Relaxed crystal structures

GeI3Cl (R3m), relaxed in r2SCAN+rVV10:
{"group": "R3m", "cell": {"a": 8.17, "c": 10.888}, "sites": [["Cl", "3a", 0, 0, 0.038], ["Ge", "3a", 0, 0, 0.235], ["I", "9b", 0.1683, 0.3366, 0.3066]]}

PtI3Cl (P-1), relaxed in r2SCAN+rVV10:
{"group": "P-1", "cell": {"a": 6.504, "b": 7.867, "c": 6.55, "alpha": 91.43, "beta": 107.36, "gamma": 92.01}, "sites": [["Pt", "2i", 0.0033, 0.1165, 0.2426], ["Cl", "2i", 0.2157, 0.111, -0.0043], ["I", "2i", 0.7676, 0.1219, 0.5045], ["I", "2i", 0.2602, 0.3606, 0.4744], ["I", "2i", 0.7431, 0.3447, 1.0197]]}

PtI3Cl (Cc), relaxed in r2SCAN+rVV10:
{"group": "Cc", "cell": {"a": 14.686, "b": 7.919, "c": 6.51, "beta": 115.94}, "sites": [["Pt", "4a", 0, 0.1155, 0.25], ["Cl", "4a", 0.101, 0.0952, 0.0363], ["I", "4a", 0.8889, 0.1368, 0.471], ["I", "4a", 0.1219, 0.3519, 0.5146], ["I", "4a", 0.8833, 0.348, -0.0279]]}

PdI3Cl (Cc), relaxed in r2SCAN+rVV10:
{"group": "Cc", "cell": {"a": 11.73, "b": 7.72, "c": 6.887, "beta": 88.7}, "sites": [["Pd", "4a", 0, 0.1285, 0.25], ["I", "4a", 0.1294, 0.1311, 0.9232], ["I", "4a", 0.8729, 0.1131, 0.5859], ["Cl", "4a", 0.1148, 0.3457, 0.3799], ["I", "4a", 0.8661, 0.3697, 0.104]]}
